Relaxed point defects in CdMnS2 (R3m)

Each is one defect in a periodic cell, named by the atoms that it adds and removes. Nearby atoms may have rearranged, and its site needn't be the most stable one. Unless it was free, the lattice is the bulk crystal's, which may come from another functional.

One S vacancy (Cd16Mn16S31), relaxed in r2SCAN+rVV10:
63
Lattice="-8.08 -6.9405 0.0024 8.08 -6.9405 0.0024 0 16.19 13.1706" pbc="T T T"
S -1.981 -3.443 2.414
S 1.981 -3.443 2.414
S 0 -0.038 2.402
S -4.029 -6.929 2.486
S 0 -6.933 2.503
S 4.029 -6.929 2.486
S -6.053 -3.482 2.489
S 6.053 -3.482 2.489
Mn 0 2.255 3.143
Mn -2.02 -8.112 3.199
Mn 2.02 -8.112 3.199
Mn -3.991 -4.613 3.163
Mn 0 -4.616 3.21
Mn 3.991 -4.613 3.163
Mn -2.014 -1.162 3.183
Mn 2.014 -1.162 3.183
S 0 -4.629 5.629
S -6.06 -1.155 5.611
S -2.027 -1.162 5.602
S 2.027 -1.162 5.602
S 6.06 -1.155 5.611
S -4.058 2.317 5.588
S 0 2.294 5.571
S 4.058 2.317 5.588
Cd -2.034 1.171 6.53
Cd 2.034 1.171 6.53
Cd 0 4.618 6.539
Cd -4.046 -2.308 6.572
Cd 0 -2.296 6.55
Cd 4.046 -2.308 6.572
Cd -6.058 1.163 6.589
Cd 6.058 1.163 6.589
S 0 -2.295 9.123
S -2.019 1.14 9.105
S 2.019 1.14 9.105
S -4.019 4.62 9.113
S 0 4.627 9.085
S 4.019 4.62 9.113
S -2.027 8.111 9.134
S 2.027 8.111 9.134
Mn 0 0.003 9.683
Mn -2.001 3.454 9.842
Mn 2.001 3.454 9.842
Mn 0 6.927 9.829
Mn -6.046 3.477 9.851
Mn 6.046 3.477 9.851
Mn -4.03 6.915 9.87
Mn 4.03 6.915 9.87
S -1.918 3.311 12.233
S 1.918 3.311 12.233
S 0 6.904 12.232
S -1.97 10.587 12.24
S 1.97 10.587 12.24
S -4.152 6.902 12.265
S 4.152 6.902 12.265
Cd -1.547 13.036 13.012
Cd 1.547 13.036 13.012
Cd 0 15.61 12.999
Cd -2.064 5.69 13.119
Cd 2.064 5.69 13.119
Cd -3.978 9.302 13.107
Cd 0 9.264 13.128
Cd 3.978 9.302 13.107
